Relaxed point defects in Ag2HgGeSeS3 (Cm)

Each is one defect in a periodic cell, named by the atoms that it adds and removes. Nearby atoms may have rearranged, and its site needn't be the most stable one. Unless it was free, the lattice is the bulk crystal's, which may come from another functional.

Pd in place of one Ag atom (Ag11Ge6Hg6PdS18Se6, charge +1), loosely relaxed in r2SCAN:
48
Lattice="-8.0714 3.9876 5.8856 8.1866 -3.9876 5.8983 8.129 7.9752 0.0064" pbc="T T T"
S 1.98 2.269 1.48
S 6.221 6.199 1.473
Hg 5.914 4.032 2.835
Ge 6.089 7.983 2.842
Hg 1.897 -0.002 2.896
Ge 1.929 4.081 2.876
S 4.257 7.993 4.127
S 4.258 -0.045 4.181
S 8.222 3.904 4.152
S 0.113 4.071 4.159
Se -4.335 3.966 4.332
Se 3.774 3.966 4.374
Se 11.853 4.048 4.438
Se 7.879 7.984 4.428
Se -0.23 8.063 4.429
Se 8.007 -0.178 4.498
Pd 8.752 -2.342 5.613
Ag 8.285 5.747 5.848
Ag 0.227 10.403 5.782
Ag 4.282 1.78 5.88
Ag 12.405 1.84 5.895
Ag 0.179 2.249 5.864
Ag 8.319 2.154 5.908
Ag 4.232 6.174 5.871
Ag 4.2 9.762 5.908
Ag 4.374 -1.742 6.02
Ag 0.117 5.819 5.951
Ag -4.004 6.057 5.96
S 6.432 -2.256 7.309
S 2.182 1.848 7.33
S 10.283 6.23 7.338
S 10.316 1.845 7.392
S -1.899 2.174 7.351
S 6.238 2.211 7.406
S -1.938 5.716 7.444
S 6.229 5.762 7.377
S 2.157 6.196 7.389
S 2.111 9.761 7.374
Hg 5.77 7.941 8.642
Hg 6.018 -0.094 8.672
Ge 2.056 0.059 8.66
Ge -1.992 3.896 8.784
Hg 2.076 4.023 8.787
Ge 6.128 3.989 8.778
Hg 10.096 4.05 8.791
Ge 1.982 7.973 8.759
S 0.14 0.123 9.915
S 4.343 3.956 10.122

Pd in place of one Ag atom (Ag11Ge6Hg6PdS18Se6, charge +3), loosely relaxed in r2SCAN:
48
Lattice="-8.0714 3.9876 5.8856 8.1866 -3.9876 5.8983 8.129 7.9752 0.0064" pbc="T T T"
S 1.894 2.181 1.374
S 6.182 6.207 1.468
Ge 1.934 3.98 2.807
Ge 6.116 7.985 2.845
Hg 1.982 -0.032 2.869
Hg 5.997 4.025 2.907
S 4.279 7.975 4.132
S 4.259 -0.012 4.197
S 8.288 3.917 4.184
S 0.172 4.023 4.197
Se 3.788 3.975 4.329
Se -4.314 3.956 4.383
Se 11.919 4.005 4.398
Se 7.934 7.982 4.389
Se -0.22 8.057 4.434
Se 7.932 -0.179 4.501
Pd 8.107 -2.337 5.844
Ag 0.072 10.391 5.775
Ag 4.264 1.845 5.881
Ag 12.334 1.846 5.933
Ag 8.29 2.119 5.87
Ag 0.163 2.185 5.899
Ag 0.118 5.8 5.944
Ag 8.252 5.774 5.873
Ag 4.22 6.154 5.873
Ag 4.167 9.724 5.911
Ag 4.235 -1.817 5.952
Ag -3.967 6.077 5.991
S 2.187 1.842 7.338
S -1.929 2.18 7.339
S 2.073 9.735 7.337
S 6.27 -2.129 7.376
S 10.259 1.798 7.371
S 6.224 2.222 7.398
S -1.933 5.75 7.428
S 6.205 5.773 7.374
S 2.145 6.15 7.391
S 10.268 6.184 7.354
Ge 2.135 0.04 8.656
Ge 2.028 7.962 8.726
Hg 5.94 7.961 8.708
Hg 6.062 0.07 8.843
Ge -2.015 3.918 8.753
Ge 6.127 4 8.78
Hg 10.126 3.981 8.819
Hg 2.083 3.995 8.851
S 0.265 0.168 9.986
S 4.352 3.956 10.154

Pd in place of one Ag atom (Ag11Ge6Hg6PdS18Se6, charge -1), loosely relaxed in r2SCAN:
48
Lattice="-8.0714 3.9876 5.8856 8.1866 -3.9876 5.8983 8.129 7.9752 0.0064" pbc="T T T"
S 2.057 2.221 1.383
S 6.119 6.184 1.49
Hg 1.849 0.085 2.822
Ge 1.98 3.958 2.822
Ge 6.033 7.986 2.842
Hg 5.962 3.994 2.894
S 4.191 0.007 4.113
S 0.151 3.964 4.114
S 4.208 7.965 4.142
S 8.298 3.941 4.164
Se -4.345 4.01 4.384
Se 3.796 3.971 4.396
Se 11.948 3.991 4.38
Se 7.849 7.945 4.394
Se -0.272 8.033 4.39
Se 7.849 -0.261 4.469
Ag 8.284 2.002 5.782
Ag 0.17 5.793 5.822
Ag 4.297 -1.77 5.894
Ag 4.243 1.76 5.909
Ag 12.321 1.775 5.883
Ag 0.175 2.185 5.889
Ag 8.333 5.74 5.907
Ag -3.852 6.206 5.902
Ag 4.233 6.167 5.906
Ag 4.213 9.778 5.874
Ag 0.158 10.257 5.938
Pd 8.365 -2.378 5.977
S 6.327 -2.241 7.313
S 2.158 1.799 7.381
S 10.254 1.781 7.372
S -1.933 2.23 7.351
S 6.247 2.183 7.375
S -1.871 5.792 7.375
S 6.232 5.765 7.366
S 2.138 6.179 7.371
S 10.316 6.19 7.369
S 2.146 9.75 7.389
Hg 5.973 -0.089 8.717
Ge 2.012 0.008 8.741
Ge 6.106 3.975 8.727
Hg 10.066 3.98 8.747
Ge 2.042 7.968 8.74
Ge -2.008 4.002 8.76
Hg 1.883 4.018 8.818
Hg 6.087 7.997 8.779
S 4.274 3.976 10.007
S 0.218 0.077 10.088

Pd in place of one Ag atom (Ag11Ge6Hg6PdS18Se6, atomic moments summing to 0.8 μB), loosely relaxed in r2SCAN:
48
Lattice="-8.0714 3.9876 5.8856 8.1866 -3.9876 5.8983 8.129 7.9752 0.0064" pbc="T T T"
S 1.934 2.136 1.427
S 6.168 6.234 1.464
Ge 1.947 3.948 2.818
Hg 1.933 -0.036 2.909
Hg 6.002 4.037 2.864
Ge 6.088 7.995 2.862
S 4.24 7.973 4.117
S 4.224 -0.001 4.164
S 0.171 4.002 4.174
S 8.304 3.954 4.16
Se 3.8 3.982 4.332
Se 7.826 -0.145 4.42
Se -4.318 3.963 4.394
Se 11.959 3.99 4.389
Se -0.249 8.016 4.386
Se 7.884 7.964 4.417
Ag 8.288 2.072 5.818
Ag 0.161 10.251 5.849
Ag 4.279 -1.813 5.931
Ag 4.252 1.834 5.879
Ag 12.352 1.786 5.903
Ag 0.175 2.187 5.917
Ag 0.143 5.823 5.916
Ag 8.3 5.752 5.91
Ag -3.995 6.149 5.936
Ag 4.239 6.172 5.882
Ag 4.198 9.726 5.9
Pd 8.145 -2.274 6.01
S -1.936 2.226 7.348
S 6.275 -2.121 7.423
S 10.257 1.749 7.355
S 2.187 1.795 7.367
S 6.236 2.236 7.371
S -1.951 5.795 7.361
S 6.217 5.796 7.39
S 2.156 6.171 7.382
S 10.302 6.177 7.366
S 2.128 9.735 7.373
Ge 2.08 0.004 8.716
Ge -2.037 4.004 8.731
Ge 2.055 7.96 8.743
Hg 6.04 0.101 8.838
Hg 10.09 3.949 8.751
Hg 1.934 3.992 8.814
Ge 6.106 4.006 8.751
Hg 6.093 8.017 8.79
S 0.299 0.126 10.071
S 4.288 3.965 10.053

Pd in place of one Ag atom (Ag11Ge6Hg6PdS18Se6, charge +2, atomic moments summing to 0.8 μB), relaxed in r2SCAN:
48
Lattice="-8.0714 3.9876 5.8856 8.1866 -3.9876 5.8983 8.129 7.9752 0.0064" pbc="T T T"
S 1.941 2.25 1.464
S 6.226 6.18 1.453
Hg 5.968 4.012 2.848
Ge 6.142 7.959 2.818
Hg 1.978 -0.015 2.922
Ge 1.959 4.061 2.86
S 4.298 8.01 4.095
S 4.292 -0.017 4.194
S 8.264 3.911 4.158
S 0.157 4.053 4.178
Se -4.289 3.95 4.321
Se 3.808 3.975 4.359
Se 11.891 4.027 4.416
Se 7.925 7.987 4.404
Se -0.209 8.065 4.424
Se 8.011 -0.15 4.471
Pd 8.456 -2.309 5.754
Ag 4.239 6.192 5.838
Ag 0.194 10.39 5.78
Ag 4.282 1.82 5.892
Ag 12.399 1.838 5.893
Ag 8.331 2.148 5.894
Ag 0.162 2.221 5.882
Ag 0.116 5.828 5.942
Ag 8.275 5.759 5.855
Ag 4.174 9.745 5.907
Ag 4.277 -1.775 5.989
Ag -4.031 6.024 5.965
S 6.378 -2.237 7.269
S 2.18 1.848 7.327
S -1.912 2.169 7.341
S 10.319 1.834 7.379
S 6.25 2.205 7.396
S -1.952 5.726 7.411
S 6.214 5.746 7.355
S 2.163 6.196 7.365
S 10.264 6.229 7.354
S 2.109 9.764 7.362
Hg 6.084 -0.058 8.72
Ge 2.085 0.072 8.674
Hg 5.844 7.923 8.656
Ge 2.015 7.976 8.738
Ge -1.979 3.904 8.754
Hg 2.127 4.029 8.778
Ge 6.141 3.982 8.771
Hg 10.125 4.02 8.793
S 0.16 0.131 9.94
S 4.364 3.941 10.134

Mo in place of one Ag atom (Ag11Ge6Hg6MoS18Se6, charge +3, atomic moments summing to 1.7 μB), relaxed in r2SCAN:
48
Lattice="-8.0714 3.9876 5.8856 8.1866 -3.9876 5.8983 8.129 7.9752 0.0064" pbc="T T T"
S 1.872 2.2 1.333
S 6.229 6.095 1.472
Ge 1.901 4.079 2.798
Ge 6.146 7.864 2.805
Hg 5.907 3.93 2.909
Hg 1.929 -0.407 3.045
S 4.297 7.967 4.036
S 0.111 3.965 4.124
S 4.209 0.019 4.195
S 8.213 3.966 4.164
Se 3.707 3.98 4.33
Se -4.24 3.813 4.391
Se -0.195 8.006 4.396
Se 7.911 8.075 4.382
Se 7.943 -0.069 4.453
Se 11.802 3.999 4.483
Ag 8.281 5.844 5.836
Ag 0.125 10.237 5.806
Mo 8.199 -2.065 5.866
Ag 12.422 1.806 5.907
Ag 4.248 1.875 5.887
Ag 8.371 2.195 5.882
Ag 0.075 5.766 5.887
Ag -3.988 5.94 5.949
Ag 4.217 6.203 5.855
Ag 4.188 -1.744 5.973
Ag 0.192 2.257 5.958
Ag 4.275 9.547 5.963
S 6.321 -2.255 7.189
S 10.314 1.836 7.345
S 6.241 2.349 7.315
S 2.135 9.636 7.317
S 2.192 1.837 7.395
S -1.879 2.124 7.418
S -1.953 5.695 7.423
S 6.223 5.84 7.389
S 2.097 6.151 7.36
S 10.22 6.275 7.416
Hg 2.319 4.038 8.708
Hg 5.668 7.932 8.665
Ge 2.148 0.084 8.764
Ge -2.083 3.901 8.751
Hg 10.116 4.033 8.766
Ge 6.156 4.068 8.778
Ge 1.962 7.908 8.763
Hg 6.043 0.449 8.936
S 0.278 0.206 10.189
S 4.402 3.909 10.17

Mo in place of one Ag atom (Ag11Ge6Hg6MoS18Se6, charge +1), relaxed in r2SCAN:
48
Lattice="-8.0714 3.9876 5.8856 8.1866 -3.9876 5.8983 8.129 7.9752 0.0064" pbc="T T T"
S 1.926 2.092 1.344
S 6.218 6.134 1.5
Hg 5.895 3.909 2.822
Ge 1.943 3.959 2.815
Ge 6.115 7.94 2.823
Hg 1.931 -0.211 2.968
S 4.23 0.005 4.127
S 8.218 3.914 4.14
S 4.255 7.949 4.083
S 0.151 3.961 4.167
Se -4.256 3.802 4.343
Se 3.757 3.992 4.356
Se -0.207 7.977 4.398
Se 7.887 8.007 4.415
Se 11.839 3.985 4.465
Se 8.019 -0.058 4.685
Ag 4.253 1.826 5.828
Ag 8.284 5.762 5.849
Ag -3.966 5.965 5.836
Ag 0.096 10.22 5.79
Mo 8.212 -2.093 5.915
Ag 4.191 -1.73 5.917
Ag 12.431 1.797 5.926
Ag 0.14 5.77 5.946
Ag 4.251 6.221 5.916
Ag 0.207 2.195 5.971
Ag 8.365 2.321 6.013
Ag 4.19 9.587 5.975
S 6.322 -2.208 7.191
S -1.916 2.151 7.345
S -1.974 5.727 7.339
S 2.075 9.647 7.347
S 2.229 1.815 7.385
S 10.335 1.757 7.378
S 6.208 2.286 7.351
S 6.244 5.814 7.429
S 2.154 6.102 7.413
S 10.237 6.222 7.396
Ge 2.081 0.046 8.747
Hg 5.788 8.008 8.695
Ge -1.962 3.939 8.761
Ge 6.131 4.025 8.786
Hg 10.125 3.982 8.786
Ge 1.983 7.898 8.759
Hg 6.1 0.237 8.878
Hg 2.064 3.947 8.87
S 4.359 3.944 10.135
S 0.221 0.206 10.194

Mo in place of one Ag atom (Ag11Ge6Hg6MoS18Se6, charge -1, atomic moments summing to 1.6 μB), loosely relaxed in r2SCAN:
48
Lattice="-8.0714 3.9876 5.8856 8.1866 -3.9876 5.8983 8.129 7.9752 0.0064" pbc="T T T"
S 1.901 1.407 1.153
S 6.246 6.226 1.505
Ge 6.227 0.313 2.885
Ge 2.145 3.775 2.895
Hg 5.77 3.951 2.868
Ge 6.138 7.997 2.851
Hg -1.846 4.244 3.076
Hg 2.031 -0.324 3.174
S 4.251 8.063 4.019
S 4.263 0.077 4.197
Se -4.217 3.749 4.166
S 8.171 3.77 4.154
S 0.286 4.111 4.329
Se -0.145 7.995 4.315
Se 11.845 3.974 4.437
Se 7.882 7.982 4.458
Se 3.895 4.331 4.586
Se 8.273 -0.347 4.946
Ag -4.17 5.957 5.545
Ag 4.227 2.022 5.733
Ag 0.044 10.229 5.733
Ag 8.216 5.634 5.798
Mo 8.262 -2.559 5.853
Ag 4.385 -1.756 5.884
Ag 12.377 1.816 6.023
Ag 0.085 2.252 5.97
Ag 4.106 9.62 6.01
Ag 8.302 2.159 6.064
Ag -0.025 5.899 6.103
Ag 4.242 6.541 6.054
S -2.293 6.023 7.145
S 10.271 6.242 7.204
S 6.398 -2.148 7.322
S 2.183 1.875 7.333
S -2.015 2.379 7.316
S 6.15 2.304 7.405
S 2.093 6.075 7.441
S 1.993 9.591 7.4
S 10.335 1.743 7.46
S 6.282 5.916 7.456
Hg 10.118 3.992 8.524
Ge 2.138 0.032 8.578
Hg 5.678 8.254 8.564
Ge 6.149 4.097 8.768
Ge 1.939 7.852 8.792
Hg 2.006 3.942 8.928
S 0.199 0.003 9.847
S 4.36 4.084 10.091

Mo in place of one Ag atom (Ag11Ge6Hg6MoS18Se6, charge -3, atomic moments summing to 1.6 μB), loosely relaxed in r2SCAN:
48
Lattice="-8.0714 3.9876 5.8856 8.1866 -3.9876 5.8983 8.129 7.9752 0.0064" pbc="T T T"
S 1.791 1.207 1.013
S 6.122 6.171 1.604
Ge 2.234 3.792 2.814
Hg 5.738 3.839 2.843
Ge 6.052 7.886 3.004
Hg 2.043 -0.247 3.146
Hg -1.872 4.277 3.495
S 4.392 0.09 4.011
S 8.147 3.721 4.108
Se -4.307 3.851 4.09
S 4.193 7.942 4.192
S 0.414 4.124 4.33
Se 11.814 4.06 4.321
Se 0.003 8.142 4.254
Se 7.891 7.898 4.505
Se 3.938 4.181 4.631
Se 8.334 -0.216 5.063
Ag -4.308 6.052 5.53
Ag 4.79 -1.576 5.774
Ag 4.364 1.832 5.811
Ag 8.424 5.542 5.806
Ag 0.015 10.265 5.841
Ag 12.315 1.958 5.933
Ag 0.201 2.204 5.931
Ag 3.925 9.841 5.881
Ag 0.026 6.046 5.978
Mo 7.969 -2.379 6.051
Ag 8.35 2.293 6.145
Ag 4.244 6.35 6.188
S 10.587 6.205 6.9
S -2.277 6.023 7.015
S -2.037 2.378 7.094
S 2.248 1.737 7.253
S 6.431 5.933 7.425
S 1.932 9.551 7.394
S 10.397 1.849 7.523
S 6.229 2.29 7.52
S 2.065 5.932 7.484
S 6.289 -2.119 7.675
Hg 10.238 4.198 8.362
Hg 5.616 8.3 8.399
Ge 1.843 -0.2 8.536
Ge -1.713 4.257 8.562
Ge 1.91 7.765 8.734
Ge 6.235 4.14 8.772
Hg 2.003 3.565 8.96
S 4.428 4.175 10.052
S 7.542 8.197 10.299

Mo in place of one Ag atom (Ag11Ge6Hg6MoS18Se6, charge +5), loosely relaxed in r2SCAN:
48
Lattice="-8.0714 3.9876 5.8856 8.1866 -3.9876 5.8983 8.129 7.9752 0.0064" pbc="T T T"
S 1.78 2.277 1.23
S 6.254 6.056 1.485
Ge 6.145 7.781 2.846
Ge 1.898 4.163 2.853
Hg 5.897 3.895 2.964
Hg 1.849 -0.539 3.134
S 4.286 7.931 4.032
S 0.103 3.938 4.147
S 4.157 0.035 4.228
S 8.193 3.945 4.191
Se 7.909 -0.106 4.42
Se -0.238 0.172 4.405
Se -4.182 3.795 4.4
Se 3.704 4.025 4.365
Se -0.14 8.064 4.392
Se 11.786 3.947 4.504
Mo 8.178 -2.025 5.823
Ag -0.012 5.795 5.837
Ag 8.335 5.887 5.78
Ag 4.24 -1.788 5.934
Ag 4.271 1.909 5.886
Ag 8.39 2.131 5.862
Ag -4.042 5.924 5.938
Ag 4.218 6.24 5.918
Ag 4.262 9.512 5.946
Ag 0.16 10.272 5.854
Ag 12.439 1.764 5.964
Ag 0.171 2.307 6.048
S 6.372 -2.324 7.122
S 10.314 1.855 7.34
S 6.267 2.395 7.307
S 2.025 6.168 7.319
S 2.165 9.618 7.349
S 2.204 1.851 7.394
S -1.915 2.132 7.44
S -2.009 5.716 7.411
S 6.279 5.89 7.368
S 10.269 6.288 7.375
Hg 2.56 4.097 8.572
Ge 2.261 0.081 8.734
Ge -2.209 3.926 8.715
Hg 10.13 4.081 8.743
Hg 5.61 7.92 8.654
Ge 6.213 4.132 8.766
Ge 1.943 7.875 8.785
Hg 6.077 0.581 8.984
S 4.469 3.92 10.175
S 0.386 0.25 10.258

Mo in place of one Ag atom (Ag11Ge6Hg6MoS18Se6, charge -2, atomic moments summing to 0.8 μB), loosely relaxed in r2SCAN:
48
Lattice="-8.0714 3.9876 5.8856 8.1866 -3.9876 5.8983 8.129 7.9752 0.0064" pbc="T T T"
S 1.872 1.113 0.966
S 6.171 6.216 1.579
Ge 2.261 3.832 2.795
Hg 5.796 3.909 2.86
Ge 6.038 7.952 2.945
Hg 1.946 -0.413 3.278
Hg -1.752 4.305 3.325
Se -4.166 3.777 4.014
S 4.257 0.128 4.085
S 8.159 3.719 4.146
S 4.18 8.002 4.137
S 0.465 4.131 4.317
Se -0.052 8.09 4.282
Se 11.812 4.035 4.421
Se 7.818 7.998 4.519
Se 3.944 4.292 4.589
Se 8.388 -0.208 5.009
Ag -4.123 5.866 5.562
Ag 4.626 -1.596 5.835
Ag 4.291 1.985 5.79
Ag 8.211 5.593 5.788
Ag -0.019 10.245 5.767
Ag 3.875 9.853 5.9
Mo 8.133 -2.351 5.971
Ag 12.365 1.89 5.953
Ag 0.14 2.309 6.009
Ag 0.067 5.986 6.015
Ag 8.329 2.287 6.194
Ag 4.304 6.474 6.155
S 10.417 6.241 6.928
S -2.087 2.425 7.147
S -2.181 5.983 7.133
S 2.21 1.774 7.259
S 1.912 9.573 7.435
S 6.392 -2.112 7.49
S 10.389 1.873 7.498
S 6.176 2.333 7.473
S 2.126 5.998 7.476
S 6.363 5.977 7.517
Hg 10.187 4.211 8.389
Hg 5.554 8.41 8.516
Ge 1.905 -0.131 8.599
Ge -1.823 4.228 8.691
Ge 6.19 4.142 8.794
Ge 1.924 7.784 8.782
Hg 2.093 3.68 8.883
S 4.406 4.066 10.139
S 7.709 8.227 10.22

Mo in place of one Ag atom (Ag11Ge6Hg6MoS18Se6, atomic moments summing to 0.9 μB), loosely relaxed in r2SCAN:
48
Lattice="-8.0714 3.9876 5.8856 8.1866 -3.9876 5.8983 8.129 7.9752 0.0064" pbc="T T T"
S 1.849 1.747 0.981
S 6.233 6.178 1.535
Hg 1.872 -0.166 2.833
Ge 6.053 0.033 2.915
Ge 2.061 3.804 2.862
Ge 6.123 7.957 2.873
Hg 5.85 3.953 2.952
Hg -1.994 4.249 3.078
S 4.149 0.024 4.135
S 4.256 7.964 4.074
S 8.224 3.837 4.181
Se -4.264 3.761 4.301
S 0.199 4.093 4.255
Se -0.168 7.996 4.39
Se 7.902 7.979 4.441
Se 11.868 3.98 4.468
Se 3.849 4.227 4.549
Se 8.036 -0.203 4.666
Ag 4.196 1.939 5.738
Ag -3.877 5.945 5.71
Mo 8.112 -2.315 5.807
Ag 0.035 10.267 5.765
Ag 4.324 -1.744 5.898
Ag 0.172 2.235 5.894
Ag 8.311 5.685 5.853
Ag 12.385 1.815 6.035
Ag 0.118 5.849 6.04
Ag 4.179 9.559 5.998
Ag 8.291 2.194 6.065
Ag 4.294 6.38 6.059
S 6.345 -2.128 7.336
S 2.197 1.822 7.348
S -1.937 2.246 7.349
S 10.299 6.218 7.319
S 2.041 9.586 7.345
S 10.3 1.737 7.431
S 6.134 2.289 7.388
S -2.026 5.829 7.379
S 6.312 5.842 7.467
S 2.16 6.094 7.457
Hg 10.109 3.952 8.646
Ge 2.127 0.026 8.668
Hg 5.776 8.078 8.656
Ge 6.154 4.041 8.805
Ge 1.981 7.883 8.799
Hg 2.088 3.914 8.862
S 0.195 0.08 9.969
S 4.371 4.016 10.158

Mo in place of one Ag atom (Ag11Ge6Hg6MoS18Se6, charge +2, atomic moments summing to 0.9 μB), relaxed in r2SCAN:
48
Lattice="-8.0714 3.9876 5.8856 8.1866 -3.9876 5.8983 8.129 7.9752 0.0064" pbc="T T T"
S 1.858 2.143 1.352
S 6.209 6.116 1.485
Ge 1.919 4.014 2.804
Ge 6.135 7.908 2.808
Hg 5.905 3.933 2.876
Hg 1.934 -0.257 2.991
S 0.131 3.989 4.147
S 4.286 7.954 4.058
S 4.229 0.011 4.169
S 8.218 3.945 4.153
Se 3.727 3.976 4.345
Se -4.257 3.825 4.357
Se -0.183 8.004 4.376
Se 7.892 8.008 4.405
Se 7.977 -0.073 4.478
Se 11.833 3.983 4.464
Ag 0.122 10.213 5.825
Mo 8.184 -2.064 5.864
Ag 4.222 -1.758 5.934
Ag 4.269 1.849 5.869
Ag 12.423 1.792 5.899
Ag 0.182 2.22 5.925
Ag 8.363 2.216 5.916
Ag 0.07 5.803 5.917
Ag 8.299 5.776 5.876
Ag -4.029 5.947 5.915
Ag 4.219 6.194 5.877
Ag 4.219 9.584 5.941
S 6.325 -2.212 7.217
S 10.322 1.787 7.35
S 6.239 2.309 7.333
S 2.119 9.663 7.344
S 2.191 1.809 7.361
S -1.904 2.151 7.373
S -1.986 5.714 7.388
S 6.223 5.824 7.4
S 2.108 6.15 7.37
S 10.252 6.251 7.396
Ge -2.029 3.924 8.749
Hg 2.245 3.991 8.709
Hg 10.135 4.006 8.734
Hg 5.736 7.977 8.658
Ge 2.089 0.065 8.76
Ge 6.152 4.041 8.777
Ge 1.976 7.92 8.765
Hg 6.069 0.305 8.888
S 4.385 3.909 10.146
S 0.23 0.201 10.213

Mo in place of one Ag atom (Ag11Ge6Hg6MoS18Se6, charge +4, atomic moments summing to 0.9 μB), relaxed in r2SCAN:
48
Lattice="-8.0714 3.9876 5.8856 8.1866 -3.9876 5.8983 8.129 7.9752 0.0064" pbc="T T T"
S 1.797 2.235 1.293
S 6.263 6.067 1.489
Ge 1.886 4.126 2.822
Ge 6.158 7.821 2.826
Hg 5.894 3.912 2.95
Hg 1.886 -0.499 3.128
S 4.297 7.934 4.026
S 0.102 3.962 4.144
S 4.179 0.034 4.228
S 8.207 3.944 4.18
Se 3.692 4.011 4.348
Se 7.952 -0.125 4.405
Se -0.23 0.153 4.402
Se -4.22 3.8 4.413
Se -0.142 8.076 4.397
Se 11.795 3.957 4.49
Mo 8.185 -2.047 5.836
Ag 8.325 5.869 5.802
Ag 0.143 10.314 5.826
Ag 4.235 -1.788 5.945
Ag 4.286 1.915 5.885
Ag 8.373 2.134 5.855
Ag -0.005 5.811 5.859
Ag -4.036 5.937 5.949
Ag 4.219 6.226 5.905
Ag 4.265 9.502 5.942
Ag 12.445 1.782 5.951
Ag 0.188 2.305 6.023
S 6.364 -2.282 7.174
S 10.31 1.847 7.335
S 6.271 2.371 7.329
S 2.047 6.169 7.324
S 2.152 9.638 7.339
S 2.213 1.848 7.394
S -1.905 2.137 7.43
S -2.001 5.709 7.428
S 6.26 5.865 7.376
S 10.262 6.293 7.392
Hg 2.524 4.085 8.588
Hg 5.63 7.931 8.644
Ge 2.215 0.088 8.75
Ge -2.161 3.915 8.741
Hg 10.136 4.06 8.734
Ge 6.212 4.108 8.78
Ge 1.952 7.895 8.771
Hg 6.048 0.525 8.984
S 0.302 0.261 10.188
S 4.457 3.92 10.178

Ni in place of one Ag atom (Ag11Ge6Hg6NiS18Se6, charge +1, atomic moments summing to 1.8 μB), loosely relaxed in r2SCAN:
48
Lattice="-8.0714 3.9876 5.8856 8.1866 -3.9876 5.8983 8.129 7.9752 0.0064" pbc="T T T"
S 1.833 2.221 1.323
S 6.185 6.186 1.451
Hg 1.94 -0.026 2.815
Ge 1.898 4.006 2.801
Ge 6.147 7.966 2.806
Hg 5.975 4.011 2.888
S 0.123 4.007 4.146
S 4.301 8.003 4.072
S 4.195 0.002 4.172
S 8.282 3.967 4.157
Se 3.747 3.962 4.309
Se -4.263 3.941 4.376
Se 11.906 4.021 4.445
Se -0.224 7.969 4.385
Se 7.932 7.98 4.369
Se 7.897 -0.105 4.528
Ag 4.238 6.174 5.844
Ag 0.15 10.188 5.813
Ni 8.199 -2.194 5.854
Ag 4.192 1.839 5.892
Ag 12.366 1.802 5.886
Ag 0.151 2.194 5.89
Ag 8.297 2.178 5.879
Ag 0.144 5.772 5.943
Ag 8.275 5.777 5.903
Ag 4.238 9.704 5.911
Ag 4.232 -1.756 5.979
Ag -3.961 6.066 5.995
S 6.362 -2.181 7.267
S 10.278 1.792 7.349
S 2.139 9.714 7.345
S 2.137 1.836 7.402
S -1.907 2.159 7.4
S 6.199 2.254 7.351
S 6.205 5.794 7.407
S 2.166 6.162 7.403
S 10.243 6.242 7.419
S -1.911 5.711 7.452
Hg 6.043 0.052 8.725
Ge 2.09 0.067 8.765
Ge -2.038 3.905 8.797
Hg 2.012 4.018 8.848
Ge 6.113 3.997 8.771
Hg 10.122 3.986 8.77
Ge 2.042 7.963 8.754
Hg 5.996 7.951 8.824
S 0.256 0.161 10.147
S 4.325 3.927 10.115

Ni in place of one Ag atom (Ag11Ge6Hg6NiS18Se6, charge +3, atomic moments summing to 3.3 μB), loosely relaxed in r2SCAN:
48
Lattice="-8.0714 3.9876 5.8856 8.1866 -3.9876 5.8983 8.129 7.9752 0.0064" pbc="T T T"
S 1.891 2.227 1.367
S 6.164 6.151 1.445
Ge 6.15 7.972 2.748
Hg 1.956 -0.051 2.845
Ge 1.938 4.014 2.802
Hg 5.994 3.966 2.895
S 0.148 3.97 4.143
S 4.33 7.993 4.072
S 4.215 0 4.192
S 8.294 3.996 4.175
Se 3.772 3.988 4.334
Se -4.246 3.946 4.368
Se -0.225 7.955 4.388
Se 7.92 7.982 4.357
Se 7.906 -0.117 4.507
Se 11.904 4.015 4.453
Ni 8.294 -2.135 5.849
Ag 0.148 10.16 5.848
Ag 12.316 1.801 5.907
Ag 4.172 1.852 5.888
Ag 0.142 2.183 5.896
Ag 8.256 2.176 5.871
Ag 0.12 5.761 5.902
Ag 8.27 5.799 5.911
Ag 4.199 6.197 5.856
Ag 4.226 9.697 5.891
Ag 4.199 -1.775 5.978
Ag -3.952 6.076 5.966
S 6.38 -2.202 7.176
S 10.244 1.813 7.347
S 6.183 2.241 7.34
S 2.149 9.722 7.335
S 2.12 1.842 7.409
S -1.924 2.143 7.4
S -1.908 5.71 7.442
S 6.193 5.807 7.401
S 2.135 6.153 7.392
S 10.22 6.266 7.459
Hg 6.078 0.032 8.709
Ge 2.04 7.96 8.743
Ge 2.041 0.089 8.809
Ge -2.025 3.909 8.785
Hg 2.056 4.018 8.837
Ge 6.12 4.002 8.755
Hg 10.134 4.015 8.794
Hg 5.992 7.949 8.831
S 4.339 3.94 10.129
S 0.198 0.153 10.197

Ni in place of one Ag atom (Ag11Ge6Hg6NiS18Se6, charge -1), relaxed in r2SCAN:
48
Lattice="-8.0714 3.9876 5.8856 8.1866 -3.9876 5.8983 8.129 7.9752 0.0064" pbc="T T T"
S 1.82 2.19 1.219
S 6.134 6.188 1.45
Hg 1.916 0.092 2.762
Ge 1.921 3.921 2.752
Ge 6.08 8.013 2.775
Hg 5.962 4.018 2.882
S 4.188 0.01 4.135
S 0.13 3.99 4.103
S 8.29 3.968 4.147
S 4.256 7.983 4.101
Se 3.754 3.947 4.329
Se 7.894 7.954 4.331
Se -4.287 3.995 4.36
Se 11.927 4.028 4.405
Se -0.257 8.014 4.371
Se 7.88 -0.203 4.535
Ag 8.268 2.1 5.827
Ni 8.211 -2.127 5.893
Ag 4.16 1.788 5.924
Ag 12.323 1.799 5.854
Ag 0.132 2.171 5.853
Ag 0.132 5.801 5.86
Ag 8.266 5.767 5.907
Ag 4.216 6.151 5.856
Ag 4.256 9.769 5.869
Ag 0.167 10.205 5.891
Ag 4.211 -1.74 5.965
Ag -3.954 6.121 5.996
S 6.394 -2.227 7.163
S 6.201 2.22 7.347
S 2.097 1.815 7.418
S 10.253 1.774 7.352
S -1.92 2.193 7.406
S -1.903 5.767 7.408
S 6.188 5.803 7.407
S 2.138 6.182 7.376
S 10.228 6.234 7.424
S 2.16 9.744 7.352
Hg 6.015 -0.102 8.643
Ge 6.09 3.982 8.739
Ge 2.048 7.981 8.734
Ge 1.984 0.052 8.823
Ge -2.002 3.972 8.795
Hg 1.92 4.03 8.85
Hg 10.11 3.971 8.756
Hg 6.149 7.988 8.906
S 4.289 3.932 10.063
S 0.239 0.247 10.305
